Relaxed structures from a DFT study of the reaction Cl* + H* → HCl(g) (recombinative desorption) at neighbouring atoms of two dimers in one row (Ge-Cl and Ge-H) on otherwise clean Ge(001)-2×1, with one B atom as the first atom's partner in its dimer

They can include metastable forms and reference structures, such as a clean host or a free molecule. Learned potentials proposed many of the starting structures, and made any amorphous part.

A slab (BClGe111H33, net moment 1 μB), relaxed in r2SCAN+rVV10 with the first 64 atoms held:
146
Lattice="16.001 0 0 0 16.001 0 0 0 25" pbc="T T F"
H 2 0.829 6
H 6 0.829 6
H 10.001 0.829 6
H 14.001 0.829 6
H 2 3.171 6
H 6 3.171 6
H 10.001 3.171 6
H 14.001 3.171 6
H 2 4.829 6
H 6 4.829 6
H 10.001 4.829 6
H 14.001 4.829 6
H 2 7.171 6
H 6 7.171 6
H 10.001 7.171 6
H 14.001 7.171 6
H 2 8.83 6
H 6 8.83 6
H 10.001 8.83 6
H 14.001 8.83 6
H 2 11.172 6
H 6 11.172 6
H 10.001 11.172 6
H 14.001 11.172 6
H 2 12.83 6
H 6 12.83 6
H 10.001 12.83 6
H 14.001 12.83 6
H 2 15.172 6
H 6 15.172 6
H 10.001 15.172 6
H 14.001 15.172 6
Ge 2 2 7
Ge 6 2 7
Ge 10.001 2 7
Ge 14.001 2 7
Ge 2 6 7
Ge 6 6 7
Ge 10.001 6 7
Ge 14.001 6 7
Ge 2 10.001 7
Ge 6 10.001 7
Ge 10.001 10.001 7
Ge 14.001 10.001 7
Ge 2 14.001 7
Ge 6 14.001 7
Ge 10.001 14.001 7
Ge 14.001 14.001 7
Ge 0 2 8.414
Ge 4 2 8.414
Ge 8.001 2 8.414
Ge 12.001 2 8.414
Ge 0 6 8.414
Ge 4 6 8.414
Ge 8.001 6 8.414
Ge 12.001 6 8.414
Ge 0 10.001 8.414
Ge 4 10.001 8.414
Ge 8.001 10.001 8.414
Ge 12.001 10.001 8.414
Ge 0 14.001 8.414
Ge 4 14.001 8.414
Ge 8.001 14.001 8.414
Ge 12.001 14.001 8.414
Ge 4.02 -0.001 9.828
Ge 7.946 0.001 9.831
Ge 12.015 0.003 9.824
Ge 15.941 0.001 9.823
Ge 4.059 3.999 9.822
Ge 7.989 4.001 9.828
Ge 12.07 3.999 9.823
Ge 15.979 4.003 9.831
Ge 4.006 8 9.824
Ge 7.933 8.002 9.81
Ge 12.022 7.999 9.819
Ge 15.943 8 9.815
Ge 4.062 12.001 9.824
Ge 7.983 11.999 9.826
Ge 12.061 12.001 9.819
Ge 15.983 11.998 9.83
Ge 1.971 -0.001 11.144
Ge 2.029 4.001 11.144
Ge 10.041 3.994 11.143
Ge 1.964 8 11.148
Ge 9.965 8.004 11.112
Ge 2.031 12.001 11.146
Ge 10.034 12.014 11.139
Ge 9.981 0.001 11.159
Ge 13.971 0.008 11.328
Ge 6.026 3.994 11.327
Ge 14.022 4.017 11.348
Ge 5.97 8.002 11.316
Ge 13.986 7.991 11.316
Ge 6.026 12.003 11.335
Ge 14.018 11.984 11.335
Ge 5.978 15.995 11.339
Ge 1.999 2 12.531
Ge 1.992 5.998 12.538
Ge 10.011 6.01 12.497
Ge 1.995 10.002 12.537
Ge 9.975 10.001 12.487
Ge 2.001 14.002 12.536
Ge 9.961 14 12.537
Ge 10.006 2.005 12.553
Ge 5.995 1.999 12.799
Ge 14.001 2.007 12.796
Ge 5.969 6.003 12.772
Ge 13.965 6.021 12.811
Ge 5.982 9.989 12.785
Ge 13.989 9.976 12.791
Ge 6.012 13.999 12.809
Ge 14.017 13.997 12.772
Ge 8.081 1.85 14.146
Ge 0.089 1.873 14.127
Ge 3.906 2.129 14.132
Ge 3.901 5.87 14.136
Ge 8.073 6.009 14.068
Ge 0.07 6.134 14.124
Ge 11.881 9.81 14.094
Ge 0.077 9.862 14.128
Ge 8.097 9.994 14.064
Ge 3.905 10.128 14.134
Ge 3.914 13.868 14.131
Ge 11.919 13.927 14.089
Ge 0.088 14.128 14.131
Ge 8.11 14.085 14.136
Ge 11.923 2.183 14.152
Ge 11.866 6.11 14.153
B 11.154 7.968 14.657
Ge 10.983 0.046 14.938
Ge 0.978 4.008 14.914
Ge 9.031 3.957 14.932
Ge 3.005 8 14.921
Ge 0.977 11.992 14.914
Ge 3.012 15.996 14.916
Ge 9.08 7.995 15.129
Ge 11.2 11.881 15.324
Ge 8.687 12.004 15.315
Ge 0.62 0.001 15.744
Ge 3.369 3.998 15.749
Ge 11.413 4.131 15.724
Ge 0.616 7.995 15.745
Ge 3.369 12 15.746
Ge 8.6 15.971 15.738
H 8.192 11.958 16.769
Cl 8.826 8.001 17.306

A slab (BClGe111H33, net moment 1 μB), relaxed in r2SCAN+rVV10 with the first 64 atoms held:
146
Lattice="16.001 0 0 0 16.001 0 0 0 25" pbc="T T F"
H 2 0.829 6
H 6 0.829 6
H 10.001 0.829 6
H 14.001 0.829 6
H 2 3.171 6
H 6 3.171 6
H 10.001 3.171 6
H 14.001 3.171 6
H 2 4.829 6
H 6 4.829 6
H 10.001 4.829 6
H 14.001 4.829 6
H 2 7.171 6
H 6 7.171 6
H 10.001 7.171 6
H 14.001 7.171 6
H 2 8.83 6
H 6 8.83 6
H 10.001 8.83 6
H 14.001 8.83 6
H 2 11.172 6
H 6 11.172 6
H 10.001 11.172 6
H 14.001 11.172 6
H 2 12.83 6
H 6 12.83 6
H 10.001 12.83 6
H 14.001 12.83 6
H 2 15.172 6
H 6 15.172 6
H 10.001 15.172 6
H 14.001 15.172 6
Ge 2 2 7
Ge 6 2 7
Ge 10.001 2 7
Ge 14.001 2 7
Ge 2 6 7
Ge 6 6 7
Ge 10.001 6 7
Ge 14.001 6 7
Ge 2 10.001 7
Ge 6 10.001 7
Ge 10.001 10.001 7
Ge 14.001 10.001 7
Ge 2 14.001 7
Ge 6 14.001 7
Ge 10.001 14.001 7
Ge 14.001 14.001 7
Ge 0 2 8.414
Ge 4 2 8.414
Ge 8.001 2 8.414
Ge 12.001 2 8.414
Ge 0 6 8.414
Ge 4 6 8.414
Ge 8.001 6 8.414
Ge 12.001 6 8.414
Ge 0 10.001 8.414
Ge 4 10.001 8.414
Ge 8.001 10.001 8.414
Ge 12.001 10.001 8.414
Ge 0 14.001 8.414
Ge 4 14.001 8.414
Ge 8.001 14.001 8.414
Ge 12.001 14.001 8.414
Ge 4.058 0.002 9.821
Ge 7.989 0.002 9.828
Ge 12.053 0 9.83
Ge 15.979 0.001 9.83
Ge 4.021 4.002 9.829
Ge 7.942 4.005 9.827
Ge 12.027 3.996 9.816
Ge 15.942 4.003 9.823
Ge 4.056 7.999 9.822
Ge 7.966 7.998 9.81
Ge 12.053 8.001 9.822
Ge 15.988 8.001 9.82
Ge 4.019 12 9.828
Ge 7.955 11.996 9.829
Ge 12.033 12.002 9.817
Ge 15.939 12 9.826
Ge 2.028 0.002 11.144
Ge 1.972 4.003 11.144
Ge 9.989 3.981 11.131
Ge 2.028 8.002 11.146
Ge 10.003 7.995 11.119
Ge 1.97 12 11.146
Ge 10.003 11.998 11.139
Ge 10.026 15.991 11.165
Ge 6.025 0.009 11.324
Ge 14.017 0 11.34
Ge 5.979 4.012 11.343
Ge 13.975 4.009 11.329
Ge 6.018 7.992 11.326
Ge 14.029 8.009 11.314
Ge 5.983 11.992 11.331
Ge 13.975 12 11.339
Ge 1.998 2.002 12.533
Ge 9.998 1.997 12.548
Ge 1.996 6.001 12.535
Ge 9.941 5.987 12.493
Ge 1.992 10.001 12.538
Ge 9.966 9.991 12.498
Ge 1.999 14.002 12.533
Ge 10.027 13.983 12.535
Ge 5.997 2.004 12.795
Ge 14 2.013 12.791
Ge 6.009 6.01 12.816
Ge 14 6.02 12.778
Ge 5.984 9.989 12.789
Ge 13.983 9.988 12.791
Ge 5.983 14.005 12.774
Ge 13.988 14 12.806
Ge 3.908 1.877 14.13
Ge 11.911 1.942 14.136
Ge 0.086 2.133 14.128
Ge 8.077 2.168 14.146
Ge 0.08 5.875 14.126
Ge 8.119 5.916 14.131
Ge 3.908 6.138 14.133
Ge 11.908 6.211 14.105
Ge 11.879 9.849 14.103
Ge 3.903 9.867 14.135
Ge 8.092 10.003 14.078
Ge 0.072 10.13 14.125
Ge 0.083 13.872 14.126
Ge 8.084 13.976 14.081
Ge 3.908 14.133 14.132
Ge 11.892 14.063 14.136
B 11.108 8.026 14.647
Ge 0.982 0 14.914
Ge 9.031 0.062 14.92
Ge 3.008 4.008 14.917
Ge 10.941 4.093 14.915
Ge 0.977 8.005 14.916
Ge 3.011 12.001 14.916
Ge 9.034 7.982 15.127
Ge 11.283 11.944 15.326
Ge 8.776 11.982 15.338
Ge 3.374 0.006 15.745
Ge 11.408 0.007 15.714
Ge 0.616 4.005 15.742
Ge 0.617 12.001 15.739
Ge 8.573 4.055 15.758
Ge 3.365 8.002 15.753
H 8.208 11.998 16.765
Cl 8.844 8.011 17.313

A slab (BGe111H32, net moment 1 μB), relaxed in r2SCAN+rVV10 with the first 64 atoms held:
144
Lattice="16.001 0 0 0 16.001 0 0 0 25" pbc="T T F"
H 2 0.829 6
H 6 0.829 6
H 10.001 0.829 6
H 14.001 0.829 6
H 2 3.171 6
H 6 3.171 6
H 10.001 3.171 6
H 14.001 3.171 6
H 2 4.829 6
H 6 4.829 6
H 10.001 4.829 6
H 14.001 4.829 6
H 2 7.171 6
H 6 7.171 6
H 10.001 7.171 6
H 14.001 7.171 6
H 2 8.83 6
H 6 8.83 6
H 10.001 8.83 6
H 14.001 8.83 6
H 2 11.172 6
H 6 11.172 6
H 10.001 11.172 6
H 14.001 11.172 6
H 2 12.83 6
H 6 12.83 6
H 10.001 12.83 6
H 14.001 12.83 6
H 2 15.172 6
H 6 15.172 6
H 10.001 15.172 6
H 14.001 15.172 6
Ge 2 2 7
Ge 6 2 7
Ge 10.001 2 7
Ge 14.001 2 7
Ge 2 6 7
Ge 6 6 7
Ge 10.001 6 7
Ge 14.001 6 7
Ge 2 10.001 7
Ge 6 10.001 7
Ge 10.001 10.001 7
Ge 14.001 10.001 7
Ge 2 14.001 7
Ge 6 14.001 7
Ge 10.001 14.001 7
Ge 14.001 14.001 7
Ge 0 2 8.414
Ge 4 2 8.414
Ge 8.001 2 8.414
Ge 12.001 2 8.414
Ge 0 6 8.414
Ge 4 6 8.414
Ge 8.001 6 8.414
Ge 12.001 6 8.414
Ge 0 10.001 8.414
Ge 4 10.001 8.414
Ge 8.001 10.001 8.414
Ge 12.001 10.001 8.414
Ge 0 14.001 8.414
Ge 4 14.001 8.414
Ge 8.001 14.001 8.414
Ge 12.001 14.001 8.414
Ge 4.062 0 9.823
Ge 7.989 0 9.83
Ge 12.059 0 9.826
Ge 15.983 0 9.828
Ge 4.017 4.002 9.828
Ge 7.937 4.001 9.824
Ge 12.023 3.996 9.816
Ge 15.936 4.003 9.825
Ge 4.067 8 9.826
Ge 7.984 8.001 9.822
Ge 12.056 8 9.823
Ge 15.992 8.001 9.821
Ge 4.017 11.999 9.828
Ge 7.937 12 9.823
Ge 12.024 12.004 9.815
Ge 15.936 11.999 9.826
Ge 2.03 0.002 11.144
Ge 1.967 4.002 11.144
Ge 9.981 3.977 11.123
Ge 2.034 8.002 11.145
Ge 10.024 8.001 11.144
Ge 1.967 12.001 11.144
Ge 9.982 12.023 11.122
Ge 10.034 0 11.158
Ge 6.027 0 11.33
Ge 14.022 0.001 11.336
Ge 5.974 4.008 11.339
Ge 13.967 4.006 11.334
Ge 6.032 8 11.338
Ge 14.031 8.001 11.315
Ge 5.974 11.993 11.339
Ge 13.967 11.996 11.334
Ge 1.996 2.001 12.534
Ge 9.994 2.001 12.538
Ge 1.993 6.002 12.534
Ge 9.967 5.977 12.507
Ge 1.994 10.002 12.536
Ge 9.967 10.023 12.508
Ge 1.996 14.002 12.532
Ge 9.995 13.998 12.536
Ge 5.994 2.001 12.79
Ge 13.993 2.007 12.793
Ge 6.005 6.006 12.813
Ge 13.988 6.017 12.788
Ge 6.005 9.995 12.811
Ge 13.988 9.985 12.787
Ge 5.995 14 12.791
Ge 13.994 13.995 12.794
Ge 3.908 1.872 14.129
Ge 11.903 1.915 14.133
Ge 0.081 2.129 14.127
Ge 8.078 2.131 14.129
Ge 0.077 5.871 14.126
Ge 8.108 5.885 14.136
Ge 3.905 6.132 14.131
Ge 11.9 6.198 14.13
Ge 11.901 9.807 14.13
Ge 3.908 9.869 14.132
Ge 0.076 10.126 14.126
Ge 8.107 10.114 14.136
Ge 0.082 13.869 14.126
Ge 8.08 13.868 14.127
Ge 3.907 14.13 14.128
Ge 11.903 14.089 14.134
B 11.056 8.003 14.653
Ge 8.981 -0.001 14.898
Ge 3.008 4.002 14.915
Ge 10.965 4.063 14.926
Ge 0.977 7.999 14.915
Ge 10.966 11.941 14.927
Ge 3.008 11.998 14.915
Ge 0.979 15.999 14.913
Ge 9.037 8 14.962
Ge 3.37 0 15.742
Ge 11.366 0.002 15.731
Ge 0.615 4 15.739
Ge 8.58 4.01 15.744
Ge 3.365 8.001 15.746
Ge 0.615 11.998 15.739
Ge 8.58 11.989 15.744

A slab (BGe111H32, net moment 1 μB), relaxed in r2SCAN+rVV10 with the first 64 atoms held:
144
Lattice="16.001 0 0 0 16.001 0 0 0 25" pbc="T T F"
H 2 0.829 6
H 6 0.829 6
H 10.001 0.829 6
H 14.001 0.829 6
H 2 3.171 6
H 6 3.171 6
H 10.001 3.171 6
H 14.001 3.171 6
H 2 4.829 6
H 6 4.829 6
H 10.001 4.829 6
H 14.001 4.829 6
H 2 7.171 6
H 6 7.171 6
H 10.001 7.171 6
H 14.001 7.171 6
H 2 8.83 6
H 6 8.83 6
H 10.001 8.83 6
H 14.001 8.83 6
H 2 11.172 6
H 6 11.172 6
H 10.001 11.172 6
H 14.001 11.172 6
H 2 12.83 6
H 6 12.83 6
H 10.001 12.83 6
H 14.001 12.83 6
H 2 15.172 6
H 6 15.172 6
H 10.001 15.172 6
H 14.001 15.172 6
Ge 2 2 7
Ge 6 2 7
Ge 10.001 2 7
Ge 14.001 2 7
Ge 2 6 7
Ge 6 6 7
Ge 10.001 6 7
Ge 14.001 6 7
Ge 2 10.001 7
Ge 6 10.001 7
Ge 10.001 10.001 7
Ge 14.001 10.001 7
Ge 2 14.001 7
Ge 6 14.001 7
Ge 10.001 14.001 7
Ge 14.001 14.001 7
Ge 0 2 8.414
Ge 4 2 8.414
Ge 8.001 2 8.414
Ge 12.001 2 8.414
Ge 0 6 8.414
Ge 4 6 8.414
Ge 8.001 6 8.414
Ge 12.001 6 8.414
Ge 0 10.001 8.414
Ge 4 10.001 8.414
Ge 8.001 10.001 8.414
Ge 12.001 10.001 8.414
Ge 0 14.001 8.414
Ge 4 14.001 8.414
Ge 8.001 14.001 8.414
Ge 12.001 14.001 8.414
Ge 4.015 0 9.828
Ge 7.94 0 9.828
Ge 12.015 0 9.827
Ge 15.936 0 9.825
Ge 4.061 4 9.824
Ge 7.99 4 9.825
Ge 12.072 3.999 9.821
Ge 15.979 4.004 9.831
Ge 4.004 8 9.824
Ge 7.935 8.001 9.811
Ge 12.018 8 9.823
Ge 15.936 8.001 9.818
Ge 4.061 12.001 9.823
Ge 7.99 12.001 9.826
Ge 12.071 12.002 9.821
Ge 15.979 11.998 9.831
Ge 1.967 0 11.144
Ge 2.029 4.001 11.143
Ge 10.04 3.988 11.136
Ge 1.96 8 11.147
Ge 9.959 8 11.12
Ge 2.029 12.001 11.143
Ge 10.04 12.013 11.136
Ge 9.972 0 11.153
Ge 5.974 0 11.336
Ge 13.97 0 11.336
Ge 6.032 3.995 11.328
Ge 14.023 4.02 11.348
Ge 5.97 8 11.313
Ge 13.981 8.001 11.326
Ge 6.031 12.005 11.328
Ge 14.023 11.981 11.348
Ge 2.001 2.001 12.531
Ge 10.013 2.002 12.543
Ge 1.993 5.998 12.536
Ge 10.041 6.004 12.501
Ge 1.994 10.003 12.534
Ge 10.042 9.996 12.5
Ge 2.001 14 12.534
Ge 10.013 14 12.545
Ge 6.002 2.002 12.801
Ge 14.003 2.006 12.792
Ge 5.973 6.008 12.776
Ge 13.964 6.023 12.813
Ge 5.972 9.992 12.776
Ge 13.964 9.978 12.814
Ge 6.003 13.999 12.799
Ge 14.004 13.995 12.79
Ge 0.09 1.873 14.127
Ge 8.095 1.86 14.137
Ge 3.91 2.132 14.13
Ge 11.925 2.164 14.143
Ge 3.903 5.871 14.134
Ge 8.086 6.03 14.067
Ge 0.071 6.135 14.122
Ge 0.073 9.866 14.122
Ge 8.086 9.967 14.065
Ge 3.901 10.131 14.133
Ge 11.927 13.84 14.144
Ge 3.912 13.87 14.131
Ge 0.088 14.126 14.128
Ge 8.094 14.138 14.138
Ge 11.875 6.117 14.17
Ge 11.875 9.886 14.17
B 11.175 8.002 14.66
Ge 3.012 0 14.914
Ge 11.035 0.001 14.929
Ge 0.977 4.009 14.914
Ge 9.04 3.969 14.928
Ge 3.004 8.001 14.917
Ge 0.977 11.991 14.914
Ge 9.039 12.029 14.927
Ge 9.138 7.999 15.091
Ge 0.623 0 15.74
Ge 8.64 -0.001 15.75
Ge 3.37 3.999 15.746
Ge 11.427 4.117 15.72
Ge 0.619 8 15.738
Ge 11.427 11.886 15.718
Ge 3.371 12.002 15.746
